Relaxed point defects in Zn3WN4 (Pmn21)

Each is one defect in a periodic cell, named by the atoms that it adds and removes. Nearby atoms may have rearranged, and its site needn't be the most stable one. Unless it was free, the lattice is the bulk crystal's, which may come from another functional.

N in place of one Zn atom (N33W8Zn23, charge +1), loosely relaxed in r2SCAN:
64
Lattice="6.5143 5.6347 -5.3081 6.5143 -5.6347 -5.3081 -6.5143 5.6347 -5.3081" pbc="T T T"
N 6.517 4.953 -13.752
Zn 4.801 3.74 -13.239
Zn 8.236 3.738 -13.239
N 3.258 0.956 -11.443
N 9.776 0.959 -11.449
N 3.275 6.597 -11.388
N 6.517 0.798 -11.258
N 1.545 3.793 -11.266
N 4.972 3.715 -11.216
N 8.064 3.715 -11.218
N 1.479 9.5 -11.158
W 6.518 4.56 -10.665
Zn 4.889 1.794 -10.578
Zn 8.145 1.794 -10.577
Zn 1.656 1.89 -10.614
Zn 3.241 4.689 -10.609
Zn 1.611 7.517 -10.631
W 0.004 10.43 -10.501
N 6.518 -0.986 -8.789
N 0.002 4.664 -8.769
N 6.519 4.733 -8.816
N -1.974 1.937 -8.674
N 1.965 1.925 -8.663
N 3.262 -0.818 -8.617
N 9.774 -0.817 -8.619
N 4.884 1.867 -8.557
N 8.141 1.863 -8.556
N 3.284 4.83 -8.586
N -1.705 7.493 -8.595
N 1.711 7.493 -8.598
Zn 4.881 -1.877 -7.993
Zn 8.155 -1.873 -7.987
W 3.325 0.961 -7.968
W 9.706 0.965 -7.972
Zn -1.629 3.749 -7.996
Zn 1.633 3.746 -7.996
Zn 4.91 3.781 -7.952
Zn 8.124 3.778 -7.952
Zn 0.004 6.573 -7.986
W 3.266 6.595 -7.997
Zn 6.513 0.894 -7.946
N -0.003 0.562 -7.782
N -0.007 0.583 -6.446
N 3.245 0.964 -6.076
N 4.976 -1.84 -5.962
N -1.543 3.797 -5.976
N 1.553 3.802 -5.976
N 6.518 -4.81 -5.943
N 6.516 0.813 -5.912
N 5.044 3.866 -5.85
Zn -1.695 1.935 -5.354
Zn 4.863 -3.742 -5.312
W 6.517 -0.961 -5.324
Zn 3.28 -0.946 -5.3
Zn 4.912 1.885 -5.319
Zn 1.724 1.952 -5.336
Zn -3.247 4.709 -5.329
W 0.004 4.669 -5.341
Zn 3.258 4.716 -5.33
N 3.234 -0.802 -3.277
N -1.693 1.834 -3.337
N 1.702 1.838 -3.329
Zn 0.004 0.987 -2.697
W 3.256 0.96 -2.683

N in place of one Zn atom (N33W8Zn23, charge +3), loosely relaxed in r2SCAN:
64
Lattice="6.5143 5.6347 -5.3081 6.5143 -5.6347 -5.3081 -6.5143 5.6347 -5.3081" pbc="T T T"
N 6.372 5.14 -13.854
Zn 8.23 3.8 -13.258
Zn 4.658 3.629 -13.21
N 3.285 0.951 -11.46
N 9.823 1.019 -11.402
N 3.172 6.565 -11.417
N 8.028 3.779 -11.259
N 6.524 0.815 -11.242
N 4.983 3.744 -11.239
N 1.546 3.781 -11.249
N 1.455 9.489 -11.16
W 6.502 4.664 -10.749
Zn 4.901 1.814 -10.575
Zn 8.141 1.849 -10.629
Zn 1.683 1.875 -10.621
Zn 3.226 4.666 -10.569
Zn 1.558 7.534 -10.592
W -0.032 10.446 -10.567
N 6.517 4.734 -8.899
N 6.506 -0.96 -8.769
N 0.023 4.673 -8.764
N 1.885 1.91 -8.655
N 3.249 -0.795 -8.633
N 9.709 -0.817 -8.573
N 4.866 1.887 -8.562
N 8.292 1.879 -8.592
N 3.271 4.871 -8.567
N -1.705 7.459 -8.626
N 1.7 7.534 -8.571
N -1.432 1.552 -8.474
Zn 4.862 -1.854 -7.974
Zn 6.527 0.94 -7.977
W 3.288 0.979 -7.982
Zn 1.647 3.745 -7.984
Zn -1.549 3.751 -7.955
Zn 4.898 3.799 -7.992
Zn 0.013 6.576 -7.968
W 3.257 6.631 -7.971
Zn 8.079 -1.909 -7.947
N -0.554 0.601 -7.859
W 9.742 0.918 -7.943
Zn 8.111 3.803 -7.945
N -0.341 0.714 -6.554
N 3.233 0.953 -6.086
N 6.548 -4.821 -6.043
N -1.548 3.8 -5.958
N 1.558 3.839 -5.959
N 4.971 -1.861 -5.921
N 6.518 0.804 -5.947
N 5.003 3.879 -5.88
Zn 4.967 -3.762 -5.352
Zn -1.728 1.939 -5.36
Zn 4.928 1.88 -5.361
W 6.522 -0.959 -5.318
Zn 3.274 -0.941 -5.298
Zn 1.908 2.077 -5.251
Zn -3.26 4.7 -5.337
W -0.004 4.686 -5.32
Zn 3.246 4.773 -5.344
N -1.722 1.856 -3.355
N 3.291 -0.894 -3.264
N 1.733 1.817 -3.303
Zn -0.01 0.993 -2.776
W 3.279 0.901 -2.69

N in place of one Zn atom (N33W8Zn23, charge -1), loosely relaxed in r2SCAN:
64
Lattice="6.5143 5.6347 -5.3081 6.5143 -5.6347 -5.3081 -6.5143 5.6347 -5.3081" pbc="T T T"
N 6.519 4.653 -14.088
Zn 4.898 3.737 -13.258
Zn 8.158 3.759 -13.273
N 3.282 0.919 -11.384
N 9.789 0.959 -11.423
N 3.237 6.583 -11.426
N 8.068 3.762 -11.268
N 1.559 9.402 -11.262
N 6.548 0.736 -11.229
N 4.96 3.693 -11.243
N 1.541 3.792 -11.205
Zn 3.303 4.663 -10.686
Zn 1.658 1.834 -10.631
Zn 4.936 1.783 -10.617
Zn 8.116 1.844 -10.636
W 6.502 4.628 -10.635
W -0.007 4.676 -10.607
Zn 1.614 7.496 -10.616
W 0.029 10.299 -10.638
N 6.511 4.679 -8.752
N 6.491 -0.959 -8.689
N 0.006 4.665 -8.732
N 3.26 -0.852 -8.605
N 9.765 -0.833 -8.612
N -1.727 1.829 -8.595
N 1.691 1.824 -8.584
N 4.821 1.825 -8.594
N 8.224 1.822 -8.592
N 3.301 4.831 -8.632
N -1.7 7.472 -8.589
N 1.726 7.458 -8.592
Zn 1.703 3.739 -8.229
W 3.279 0.925 -7.983
W 9.765 0.945 -7.977
Zn 4.909 3.735 -7.997
Zn -1.651 3.761 -7.977
Zn 8.142 3.759 -7.996
W -3.251 6.581 -7.955
W 3.272 6.588 -7.984
Zn 4.851 -1.89 -7.924
Zn 8.162 -1.89 -7.939
Zn 0.02 0.944 -7.949
Zn 6.509 0.953 -7.936
Zn 0 6.575 -7.919
N 3.344 0.891 -6.181
N 1.712 3.984 -6.052
N -0.179 0.66 -6.007
N -1.586 3.773 -5.951
N 5.018 3.755 -5.963
N 6.515 -4.837 -5.939
N 4.966 -1.844 -5.905
N 6.513 0.804 -5.913
N 1.207 2.964 -5.479
Zn 4.914 -3.759 -5.31
Zn 3.201 -0.898 -5.308
Zn -1.6 1.841 -5.316
Zn 4.835 1.848 -5.303
Zn -3.272 4.681 -5.311
Zn 3.474 4.772 -5.292
W -0.059 4.575 -5.228
N 3.243 -0.833 -3.283
N -1.708 1.839 -3.286
N 1.739 1.841 -3.103
Zn 0.029 0.934 -2.716

N in place of one Zn atom (N33W8Zn23, charge -3), loosely relaxed in r2SCAN:
64
Lattice="6.5143 5.6347 -5.3081 6.5143 -5.6347 -5.3081 -6.5143 5.6347 -5.3081" pbc="T T T"
N 6.521 4.671 -14.066
Zn 4.89 3.744 -13.254
Zn 8.153 3.757 -13.261
N 9.854 1.018 -11.444
N 3.241 6.585 -11.43
N 3.287 0.931 -11.345
N 8.068 3.757 -11.257
N 1.54 9.41 -11.258
N 6.568 0.735 -11.244
N 4.955 3.676 -11.237
N 1.551 3.796 -11.235
Zn 8.12 1.801 -10.671
Zn 3.293 4.659 -10.686
Zn 4.989 1.749 -10.622
Zn 1.661 1.864 -10.619
W 6.491 4.612 -10.624
Zn 1.617 7.499 -10.627
W 0.021 10.317 -10.62
N -0.018 4.675 -8.792
N 6.481 -0.926 -8.66
N 6.501 4.676 -8.733
N 3.324 4.866 -8.663
N 3.234 -0.831 -8.599
N 9.788 -0.819 -8.591
N -1.704 1.841 -8.59
N 8.243 1.833 -8.602
N 1.701 1.863 -8.577
N 4.809 1.859 -8.588
N -1.7 7.483 -8.581
N 1.73 7.475 -8.609
Zn 1.676 3.788 -8.077
Zn 4.863 -1.855 -7.954
Zn 8.126 -1.897 -8.037
W 3.275 0.946 -7.973
Zn 6.508 0.95 -7.985
W 9.78 0.952 -7.98
Zn -1.642 3.771 -7.951
Zn 4.873 3.759 -7.97
Zn 8.142 3.759 -7.993
W 3.29 6.61 -7.998
Zn 0.047 0.985 -7.918
W -3.241 6.571 -7.922
Zn 0.01 6.554 -7.907
N 3.372 0.882 -6.176
N 1.769 4.108 -6.159
N -0.217 0.618 -6.004
N -1.636 3.777 -5.951
N 6.525 -4.823 -5.932
N 4.964 -1.83 -5.926
N 6.517 0.834 -5.935
N 5.015 3.78 -5.939
N 1.113 3.003 -5.465
Zn 4.941 -3.732 -5.302
Zn 3.209 -0.909 -5.308
W 6.516 -0.941 -5.339
Zn -1.586 1.874 -5.345
Zn 4.841 1.868 -5.29
W 0.016 4.47 -5.251
Zn -3.263 4.681 -5.308
Zn 3.372 4.769 -5.31
N 3.242 -0.836 -3.281
N -1.693 1.864 -3.311
N 1.748 1.801 -3.027
Zn 0.015 0.937 -2.709

N in place of one Zn atom (N33W8Zn23, charge -5), loosely relaxed in r2SCAN:
64
Lattice="6.5143 5.6347 -5.3081 6.5143 -5.6347 -5.3081 -6.5143 5.6347 -5.3081" pbc="T T T"
N 6.517 4.45 -14.175
Zn 4.924 3.726 -13.23
Zn 8.11 3.724 -13.231
N 3.123 1.019 -11.503
N 9.912 1.016 -11.504
N 3.318 6.617 -11.409
N 6.519 0.834 -11.324
N 1.544 3.826 -11.322
N 1.529 9.368 -11.3
N 4.887 3.636 -11.238
N 8.149 3.635 -11.238
Zn 4.865 1.706 -10.682
Zn 8.172 1.706 -10.683
Zn 3.277 4.669 -10.654
Zn 1.551 1.922 -10.636
Zn 1.662 7.483 -10.639
W 6.518 4.375 -10.534
N 6.517 -1.058 -8.773
N 0.001 4.67 -8.832
N -1.909 1.925 -8.71
N 1.914 1.925 -8.71
N 3.178 -0.851 -8.567
N 9.856 -0.849 -8.568
N 4.845 1.737 -8.617
N 8.189 1.737 -8.616
N 6.518 4.547 -8.63
N 3.305 4.814 -8.639
N -1.728 7.439 -8.634
N 1.734 7.439 -8.634
Zn 4.857 -1.91 -8.08
Zn 8.178 -1.908 -8.078
Zn 6.517 0.826 -8.031
W 3.249 0.936 -7.986
W 9.787 0.939 -7.986
Zn 4.831 3.662 -8.008
Zn 8.204 3.663 -8.007
Zn 0.004 6.551 -7.99
W 3.31 6.569 -8.049
Zn -1.481 3.614 -7.768
Zn 1.477 3.609 -7.765
N -0.002 2.796 -6.39
N 3.202 0.986 -6.101
N 6.517 -4.821 -5.957
N 4.976 -1.807 -6.012
N 6.517 0.835 -5.968
N 4.994 3.734 -5.992
N 1.806 4.242 -5.907
N -1.8 4.253 -5.911
N 0.007 0.376 -5.782
Zn -1.468 1.849 -5.506
Zn 1.473 1.862 -5.499
W 6.519 -0.941 -5.37
W 0.002 4.595 -5.387
W 6.519 4.632 -5.359
Zn 4.968 -3.712 -5.328
Zn 3.242 -0.961 -5.348
Zn 4.857 1.85 -5.332
Zn -3.461 4.82 -5.262
Zn 3.467 4.816 -5.265
N -1.675 1.813 -3.407
N 1.682 1.815 -3.407
N 3.215 -0.819 -3.331
Zn 0.004 0.861 -2.729
W 3.211 0.936 -2.738

N in place of one Zn atom (N33W8Zn23, charge +2, atomic moments summing to 0.8 μB), loosely relaxed in r2SCAN:
64
Lattice="6.5143 5.6347 -5.3081 6.5143 -5.6347 -5.3081 -6.5143 5.6347 -5.3081" pbc="T T T"
N 6.326 5.088 -13.859
Zn 4.769 3.697 -13.263
Zn 8.188 3.838 -13.267
W 3.227 6.541 -13.242
N 3.28 0.947 -11.464
N 9.816 1.017 -11.401
N 3.179 6.554 -11.403
N 1.533 3.774 -11.253
N 8.015 3.794 -11.267
N 6.526 0.81 -11.242
N 4.96 3.722 -11.243
N 1.458 9.493 -11.156
W 6.467 4.672 -10.753
Zn 4.898 1.813 -10.579
Zn 1.679 1.867 -10.622
Zn 8.136 1.867 -10.63
Zn 3.225 4.652 -10.581
Zn 1.57 7.538 -10.594
W -0.037 10.447 -10.549
N 6.507 4.744 -8.894
N 6.509 -0.964 -8.766
N 0.018 4.672 -8.762
N 1.915 1.928 -8.664
N 3.254 -0.794 -8.629
N 9.708 -0.826 -8.575
N 4.882 1.877 -8.561
N 8.296 1.887 -8.589
N 3.267 4.877 -8.571
N -1.705 7.471 -8.622
N 1.699 7.548 -8.568
N -1.462 1.566 -8.453
Zn 4.86 -1.856 -7.972
Zn 8.094 -1.918 -7.957
Zn 6.541 0.94 -7.971
W 3.301 0.983 -7.984
Zn -1.555 3.721 -7.961
Zn 1.645 3.753 -7.982
Zn 4.9 3.8 -7.984
Zn 0.011 6.582 -7.971
W 3.255 6.637 -7.971
N -0.492 0.652 -7.863
Zn 8.109 3.813 -7.946
N -0.291 0.717 -6.5
N 3.246 0.956 -6.088
N 6.537 -4.817 -6.026
N -1.547 3.791 -5.954
N 1.549 3.828 -5.957
N 4.967 -1.868 -5.915
N 6.52 0.805 -5.939
N 4.999 3.875 -5.895
Zn -1.674 1.898 -5.376
Zn 4.919 1.89 -5.357
Zn 4.953 -3.768 -5.309
W 6.516 -0.96 -5.317
Zn 3.26 -0.943 -5.311
Zn 1.832 2.02 -5.297
Zn -3.259 4.695 -5.334
W -0.006 4.683 -5.319
Zn 3.244 4.758 -5.34
N -1.724 1.86 -3.353
N 3.297 -0.883 -3.269
N 1.726 1.809 -3.321
Zn -0.015 0.989 -2.763
W 3.279 0.913 -2.695

N in place of one Zn atom (N33W8Zn23, charge -2, atomic moments summing to 0.7 μB), loosely relaxed in r2SCAN:
64
Lattice="6.5143 5.6347 -5.3081 6.5143 -5.6347 -5.3081 -6.5143 5.6347 -5.3081" pbc="T T T"
N 6.523 4.665 -14.08
Zn 4.892 3.749 -13.26
Zn 8.157 3.762 -13.268
N 3.284 0.921 -11.355
N 9.827 0.998 -11.436
N 3.244 6.59 -11.428
N 8.069 3.762 -11.264
N 1.545 9.407 -11.261
N 6.555 0.749 -11.243
N 4.953 3.687 -11.241
N 1.547 3.795 -11.229
Zn 8.122 1.828 -10.659
Zn 3.295 4.665 -10.681
Zn 4.956 1.775 -10.62
Zn 1.657 1.852 -10.617
W 6.493 4.624 -10.632
Zn 1.621 7.499 -10.621
N -0.003 4.676 -8.766
N 6.499 -0.935 -8.685
N 6.504 4.68 -8.743
N 3.25 -0.839 -8.605
N 9.782 -0.815 -8.605
N -1.71 1.842 -8.595
N 4.823 1.842 -8.59
N 8.239 1.831 -8.603
N 1.705 1.856 -8.573
N 3.307 4.853 -8.647
N -1.7 7.484 -8.579
N 1.731 7.472 -8.601
Zn 1.687 3.776 -8.099
Zn 8.16 -1.889 -7.987
W 3.281 0.939 -7.974
Zn 6.52 0.963 -7.954
W 9.78 0.955 -7.979
Zn -1.645 3.772 -7.971
Zn 4.887 3.751 -7.985
Zn 8.142 3.762 -7.996
W 3.286 6.603 -7.991
Zn 4.863 -1.864 -7.942
Zn 0.041 0.969 -7.942
W -3.246 6.577 -7.931
Zn 0.007 6.572 -7.923
N 3.379 0.879 -6.179
N 1.704 4.073 -6.106
N -0.205 0.633 -6.016
N -1.601 3.784 -5.955
N 6.521 -4.829 -5.937
N 4.972 -1.833 -5.92
N 6.52 0.823 -5.925
N 5.003 3.775 -5.949
N 1.136 2.979 -5.472
Zn 4.935 -3.74 -5.309
Zn 3.21 -0.908 -5.308
W 6.518 -0.946 -5.32
Zn -1.584 1.858 -5.33
Zn 4.845 1.864 -5.29
Zn -3.273 4.675 -5.311
W 6.532 4.676 -5.324
Zn 3.388 4.764 -5.314
W -0.035 4.56 -5.241
N 3.242 -0.832 -3.28
N -1.695 1.859 -3.301
N 1.748 1.821 -3.049
Zn 0.025 0.937 -2.713

N in place of one Zn atom (N33W8Zn23, charge -4, atomic moments summing to 0.8 μB), loosely relaxed in r2SCAN:
64
Lattice="6.5143 5.6347 -5.3081 6.5143 -5.6347 -5.3081 -6.5143 5.6347 -5.3081" pbc="T T T"
N 6.517 4.458 -14.17
Zn 4.921 3.738 -13.24
Zn 8.112 3.737 -13.239
N 3.171 0.991 -11.486
N 9.862 0.986 -11.487
N 3.316 6.616 -11.409
N 6.522 0.773 -11.329
N 1.547 3.814 -11.316
N 1.525 9.369 -11.304
N 4.912 3.668 -11.235
N 8.127 3.664 -11.234
Zn 4.876 1.743 -10.664
Zn 8.163 1.742 -10.661
Zn 3.273 4.679 -10.661
Zn 1.566 1.903 -10.633
Zn 1.657 7.483 -10.646
W 6.522 4.45 -10.542
N 6.516 -1.071 -8.802
N 0.002 4.698 -8.843
N -1.911 1.921 -8.707
N 1.915 1.921 -8.701
N 3.191 -0.85 -8.571
N 9.842 -0.85 -8.572
N 4.85 1.739 -8.623
N 8.185 1.739 -8.62
N 6.518 4.547 -8.644
N 3.269 4.8 -8.626
N -1.726 7.445 -8.629
N 1.734 7.444 -8.628
Zn 4.855 -1.915 -8.061
Zn 8.178 -1.913 -8.061
Zn 6.517 0.823 -8.034
W 3.253 0.936 -7.986
W 9.783 0.936 -7.986
Zn 4.836 3.663 -8.01
Zn 8.198 3.663 -8.009
Zn 0.004 6.568 -8.011
W 3.295 6.565 -8.037
Zn -1.549 3.68 -7.856
Zn 1.546 3.679 -7.853
N -0.016 2.916 -6.502
N 3.21 0.98 -6.102
N 4.973 -1.821 -6.008
N 6.517 0.827 -5.98
N 4.993 3.736 -5.997
N 6.518 -4.822 -5.95
N 1.815 4.025 -5.859
N -1.814 4.051 -5.862
N 0.018 0.488 -5.729
Zn -1.494 1.901 -5.475
Zn 1.507 1.913 -5.479
Zn 3.248 -0.954 -5.351
W 6.517 -0.946 -5.378
W 0 4.591 -5.403
W 6.517 4.631 -5.356
Zn 4.953 -3.734 -5.33
Zn 4.864 1.851 -5.338
Zn -3.453 4.79 -5.266
Zn 3.448 4.784 -5.269
N -1.682 1.802 -3.378
N 1.691 1.803 -3.375
N 3.251 -0.834 -3.316
Zn 0.005 0.857 -2.713
W 3.227 0.932 -2.727

N in place of one W atom (N33W7Zn24, charge +1, atomic moments summing to 1.6 μB), loosely relaxed in r2SCAN:
64
Lattice="6.5143 5.6347 -5.3081 6.5143 -5.6347 -5.3081 -6.5143 5.6347 -5.3081" pbc="T T T"
N 6.513 4.648 -14.053
Zn 4.865 3.756 -13.255
Zn 8.16 3.757 -13.254
N 6.513 0.817 -11.352
N 3.197 1.019 -11.382
N 9.83 1.019 -11.382
N 3.25 6.591 -11.407
N 4.93 3.815 -11.208
N 8.095 3.814 -11.208
N 1.524 9.346 -11.22
N 1.211 3.961 -11.131
Zn 4.906 1.862 -10.623
Zn 8.121 1.861 -10.623
Zn 1.52 1.955 -10.6
Zn 3.18 4.721 -10.602
W 6.513 4.675 -10.613
Zn 1.579 7.392 -10.596
W -0.001 10.276 -10.611
N -0.002 4.683 -9.14
N 6.512 -0.964 -8.86
N 6.512 4.674 -8.749
N 3.287 -0.828 -8.574
N 9.739 -0.828 -8.575
N -1.719 1.827 -8.592
N 1.716 1.826 -8.592
N 4.828 1.811 -8.567
N 8.197 1.811 -8.566
N 3.261 4.843 -8.569
N -1.737 7.469 -8.574
N 1.733 7.469 -8.573
Zn -1.592 3.783 -8.105
Zn 1.588 3.783 -8.106
Zn -0.002 6.51 -8.124
Zn -0.002 0.924 -7.956
W 3.264 0.948 -7.971
W 9.762 0.948 -7.972
Zn 4.875 3.741 -7.958
Zn 8.15 3.742 -7.959
Zn 4.962 -1.81 -7.912
Zn 8.064 -1.809 -7.912
Zn 6.513 0.819 -7.908
W 3.286 6.62 -7.945
N 3.259 0.957 -6.098
N -1.547 3.81 -6.041
N 1.545 3.81 -6.042
N 6.514 -4.856 -5.934
N 6.513 0.449 -5.853
N -0.002 0.812 -5.912
N 4.989 3.712 -5.912
N 5.299 -1.672 -5.822
W -0.001 4.69 -5.412
Zn 4.992 -3.68 -5.293
N 6.513 -0.956 -5.329
Zn 3.33 -0.913 -5.295
Zn 4.931 1.756 -5.289
Zn -1.631 1.912 -5.322
Zn 1.626 1.912 -5.322
Zn -3.263 4.689 -5.331
Zn 3.261 4.689 -5.333
N 3.25 -0.791 -3.26
N -1.702 1.896 -3.266
N 1.698 1.896 -3.265
Zn -0.002 0.948 -2.667
W 3.225 0.985 -2.636

N in place of one W atom (N33W7Zn24, charge +3), loosely relaxed in r2SCAN:
64
Lattice="6.5143 5.6347 -5.3081 6.5143 -5.6347 -5.3081 -6.5143 5.6347 -5.3081" pbc="T T T"
N 6.515 4.675 -14.054
Zn 4.87 3.781 -13.278
Zn 8.165 3.78 -13.266
N 3.264 0.935 -11.39
N 9.828 1.056 -11.383
N 1.962 3.551 -11.378
N 3.238 6.567 -11.388
N 6.53 0.817 -11.306
N 5.032 3.769 -11.241
N 8.096 3.813 -11.211
N 1.527 9.344 -11.202
Zn 1.594 1.842 -10.62
Zn 4.919 1.849 -10.615
Zn 8.132 1.875 -10.594
Zn 3.31 4.669 -10.632
W 6.543 4.696 -10.604
Zn 1.569 7.383 -10.575
W 0 10.294 -10.609
N -0.159 4.773 -9.167
N 6.581 -0.994 -8.806
N 6.518 4.69 -8.736
N 3.287 -0.805 -8.557
N 9.776 -0.78 -8.617
N 1.698 1.849 -8.585
N 4.826 1.826 -8.562
N -1.727 1.866 -8.571
N 3.273 4.872 -8.585
N -1.731 7.486 -8.586
N 1.71 7.487 -8.553
N 8.182 1.826 -8.536
Zn 1.627 3.802 -8.147
Zn 8.146 -1.866 -7.957
Zn -0.018 0.944 -7.96
W 3.257 0.974 -7.966
W 9.758 0.967 -7.957
Zn -1.654 3.781 -8.034
Zn 4.877 3.763 -7.971
Zn -0.017 6.599 -8.036
Zn 4.958 -1.776 -7.897
Zn 6.499 0.831 -7.925
Zn 8.134 3.749 -7.934
W 3.28 6.645 -7.95
N 3.251 0.983 -6.095
N 1.536 3.837 -6.06
N -1.547 3.81 -5.992
N 6.508 -4.835 -5.925
N -0.031 0.828 -5.92
N 4.972 3.781 -5.929
N 5.192 -1.558 -5.775
N 6.417 0.463 -5.79
Zn 1.588 1.925 -5.368
W 0.009 4.686 -5.378
Zn 3.257 4.748 -5.373
Zn 5.001 -3.651 -5.27
Zn 3.24 -0.876 -5.298
Zn -1.643 1.907 -5.296
Zn 4.837 1.899 -5.296
Zn -3.276 4.643 -5.3
N 6.033 -0.677 -5.157
N 3.245 -0.786 -3.273
N 1.692 1.833 -3.318
N -1.704 1.928 -3.239
Zn -0.011 0.955 -2.662
W 3.237 0.982 -2.661

N in place of one W atom (N33W7Zn24, charge -3), loosely relaxed in r2SCAN:
64
Lattice="6.5143 5.6347 -5.3081 6.5143 -5.6347 -5.3081 -6.5143 5.6347 -5.3081" pbc="T T T"
N 6.494 4.647 -14.036
Zn 4.803 3.769 -13.228
Zn 8.157 3.754 -13.247
N 3.256 0.794 -11.354
N 9.841 1.072 -11.383
N 2.013 3.548 -11.396
N 3.295 6.587 -11.419
N 6.521 0.83 -11.322
N 5.109 3.752 -11.224
N 8.121 3.817 -11.207
N 1.5 9.297 -11.193
Zn 1.616 1.876 -10.662
Zn 4.853 1.833 -10.634
Zn 8.122 1.878 -10.605
Zn 3.274 4.67 -10.625
W 6.567 4.694 -10.592
Zn 1.51 7.251 -10.614
W -0.018 10.261 -10.597
N -0.129 4.767 -9.097
N 6.554 -0.966 -8.837
N 9.793 -0.751 -8.668
N 6.498 4.662 -8.716
N 1.688 1.812 -8.608
N 4.807 1.812 -8.579
N 8.173 1.821 -8.554
N -1.722 1.879 -8.594
N 3.303 4.879 -8.559
N 1.72 7.469 -8.567
N 3.283 -0.847 -8.547
N -1.803 7.498 -8.542
Zn 1.521 3.84 -8.375
Zn -1.61 3.855 -8.096
Zn -0.057 6.528 -8.109
Zn -0.024 0.947 -7.973
W 3.233 0.948 -7.98
W 9.771 0.977 -7.983
Zn 4.863 3.724 -7.958
Zn 8.137 -1.856 -7.896
Zn 8.135 3.748 -7.922
W 3.287 6.644 -7.943
Zn 5.015 -1.781 -7.794
Zn 6.496 0.795 -7.803
N 3.2 1.005 -6.127
N 1.54 3.844 -6.092
N -1.521 3.784 -6.009
N 6.496 -4.884 -5.917
N -0.005 0.821 -5.944
N 4.95 3.753 -5.915
N 5.143 -1.581 -5.774
N 6.36 0.555 -5.776
Zn 1.597 1.949 -5.354
W 0.012 4.694 -5.397
Zn 3.239 4.736 -5.389
Zn 5.037 -3.553 -5.302
Zn 3.331 -0.885 -5.281
N 6.275 -0.817 -5.251
Zn 4.875 1.794 -5.268
Zn -1.616 1.893 -5.306
Zn -3.262 4.567 -5.283
N 1.643 1.817 -3.337
N -1.701 1.932 -3.26
N 3.191 -0.768 -3.248
Zn -0.019 0.951 -2.648
W 3.173 0.985 -2.597

N in place of one W atom (N33W7Zn24, charge -5), loosely relaxed in r2SCAN:
64
Lattice="6.5143 5.6347 -5.3081 6.5143 -5.6347 -5.3081 -6.5143 5.6347 -5.3081" pbc="T T T"
N 6.581 4.738 -14.114
Zn 8.122 3.82 -13.239
Zn 4.167 3.627 -12.821
N 2.455 3.341 -11.701
N 3.265 6.65 -11.423
N 1.584 9.471 -11.267
N 6.498 0.813 -11.239
N 5.18 3.673 -11.16
N 8.048 3.773 -11.23
Zn 1.678 1.908 -10.681
Zn 4.848 1.807 -10.569
Zn 8.125 1.857 -10.615
W 6.539 4.68 -10.586
Zn 2.59 4.873 -10.571
Zn 1.632 7.596 -10.575
W 0.019 10.307 -10.626
N 0.624 5.253 -10.344
Zn -1.442 3.92 -9.141
N 0.149 5.007 -8.993
N 6.474 -0.926 -8.7
N 9.76 -0.685 -8.673
N 6.511 4.638 -8.696
N 3.258 -0.786 -8.553
N -1.705 1.903 -8.631
N 1.695 1.907 -8.623
N 8.192 1.868 -8.58
N 3.259 4.817 -8.606
N 4.827 1.81 -8.536
N -1.816 7.53 -8.5
N 1.741 7.573 -8.538
Zn -0.035 0.977 -8.018
W 3.229 0.991 -7.979
W 9.789 1.036 -7.994
Zn 4.855 3.748 -7.964
Zn 8.21 3.79 -7.98
Zn 1.494 3.871 -8.038
W 3.238 6.583 -7.984
Zn -0.04 6.677 -7.963
Zn 7.93 -1.909 -7.905
Zn 4.915 -1.838 -7.73
Zn 6.526 0.854 -7.696
N 3.236 1.02 -6.122
N 3.201 6.5 -6.128
N -0.025 0.803 -5.999
N 1.525 3.775 -5.964
N -3.215 6.38 -6.046
N 6.528 -4.831 -5.949
N 4.977 3.737 -5.923
N 4.74 -1.961 -5.835
N -1.48 3.76 -5.802
N 6.606 0.826 -5.674
Zn 4.867 -3.823 -5.424
Zn 3.2 -0.9 -5.418
Zn -1.611 1.844 -5.312
Zn 1.573 1.862 -5.337
Zn -3.195 4.58 -5.267
Zn 3.27 4.613 -5.327
W 0.002 4.681 -5.285
Zn 4.954 1.794 -5.203
N 1.624 1.763 -3.351
N 3.257 -0.75 -3.328
N -1.723 1.846 -3.259
Zn -0.036 0.915 -2.667
W 3.189 0.955 -2.598

N in place of one W atom (N33W7Zn24, charge +2, atomic moments summing to 0.7 μB), loosely relaxed in r2SCAN:
64
Lattice="6.5143 5.6347 -5.3081 6.5143 -5.6347 -5.3081 -6.5143 5.6347 -5.3081" pbc="T T T"
N 6.514 4.674 -14.059
Zn 4.88 3.768 -13.257
Zn 8.154 3.772 -13.262
N 3.264 0.933 -11.41
N 9.823 1.056 -11.386
N 1.936 3.579 -11.359
N 3.241 6.613 -11.396
N 6.524 0.817 -11.295
N 5.028 3.784 -11.23
N 8.097 3.808 -11.222
N 1.517 9.349 -11.206
Zn 1.578 1.821 -10.622
Zn 4.905 1.865 -10.615
Zn 8.131 1.88 -10.595
Zn 3.333 4.742 -10.627
W 6.542 4.691 -10.608
Zn 1.583 7.404 -10.568
N -0.154 4.768 -9.192
N 6.56 -0.984 -8.798
N 6.517 4.683 -8.74
N 3.284 -0.807 -8.56
N 9.779 -0.793 -8.599
N 4.819 1.821 -8.561
N -1.728 1.859 -8.579
N 1.693 1.857 -8.602
N 3.269 4.871 -8.588
N -1.722 7.473 -8.586
N 1.711 7.479 -8.558
N 8.18 1.816 -8.537
Zn 1.67 3.784 -8.097
Zn 8.166 -1.877 -8.038
Zn -0.019 0.941 -7.95
W 3.25 0.97 -7.972
W 9.757 0.97 -7.954
Zn -1.66 3.767 -8.025
Zn 4.884 3.763 -7.976
Zn -0.01 6.601 -8.015
Zn 4.955 -1.788 -7.907
Zn 6.495 0.838 -7.939
Zn 8.127 3.747 -7.932
W 3.282 6.645 -7.946
N 3.245 0.98 -6.103
N -1.534 3.82 -5.999
N 1.545 3.837 -6.044
N 6.504 -4.834 -5.935
N -0.018 0.829 -5.92
N 4.964 3.779 -5.931
N 5.201 -1.559 -5.777
N 6.406 0.456 -5.78
Zn 1.596 1.919 -5.361
W 0.01 4.689 -5.367
Zn 4.985 -3.671 -5.27
Zn 3.224 -0.88 -5.296
Zn -1.626 1.92 -5.298
Zn 4.814 1.903 -5.286
Zn -3.273 4.657 -5.308
W 6.508 4.658 -5.303
Zn 3.261 4.757 -5.35
N 6.026 -0.677 -5.163
N 3.244 -0.814 -3.277
N 1.712 1.841 -3.296
N -1.703 1.923 -3.245
Zn -0.006 0.949 -2.672
W 3.253 0.954 -2.655
